Relaxed crystal structures

FeRhSi (Pnma), relaxed in r2SCAN:
{"group": "Pnma", "cell": {"a": 6.716, "b": 2.875, "c": 7.994}, "sites": [["Fe", "4c", 0.0166, 0.25, 0.6247], ["Rh", "4c", 0.1445, 0.25, 0.1004], ["Si", "4c", 0.7897, 0.25, 0.1343]]}

LiRhSi (Pnma), no spin, relaxed in r2SCAN:
{"group": "Pnma", "cell": {"a": 6.952, "b": 2.953, "c": 7.847}, "sites": [["Li", "4c", 0.0253, 0.25, 0.6429], ["Rh", "4c", 0.1421, 0.25, 0.1053], ["Si", "4c", 0.7987, 0.25, 0.128]]}

LiRhSi (Pnma), relaxed in r2SCAN:
{"group": "Pnma", "cell": {"a": 6.861, "b": 3.845, "c": 6.634}, "sites": [["Li", "4c", 0.0137, 0.25, 0.6562], ["Rh", "4c", 0.1454, 0.25, 0.0656], ["Si", "4c", 0.8038, 0.25, 0.1256]]}

RhZnSi (Pnma), no spin, relaxed in r2SCAN:
{"group": "Pnma", "cell": {"a": 6.269, "b": 3.942, "c": 6.961}, "sites": [["Zn", "4c", 0.0548, 0.25, 0.6277], ["Rh", "4c", 0.1633, 0.25, 0.0147], ["Si", "4c", 0.8084, 0.25, 0.1671]]}

RhIrSi2 (P21/m), no spin, relaxed in r2SCAN:
{"group": "P2_1/m", "cell": {"a": 5.555, "b": 3.148, "c": 6.342, "beta": 89.8}, "sites": [["Rh", "2e", 0.0017, 0.25, 0.2036], ["Ir", "2e", 0.5019, 0.25, 0.2953], ["Si", "2e", 0.1817, 0.25, 0.5597], ["Si", "2e", 0.6849, 0.25, 0.9416]]}

Rh2GeSi (P21/m), relaxed in r2SCAN:
{"group": "P2_1/m", "cell": {"a": 5.598, "b": 3.182, "c": 6.448, "beta": 90.29}, "sites": [["Rh", "2e", 0.001, 0.25, 0.2141], ["Rh", "2e", 0.5043, 0.25, 0.3068], ["Si", "2e", 0.1869, 0.25, 0.5594], ["Ge", "2e", 0.6895, 0.25, 0.9401]]}
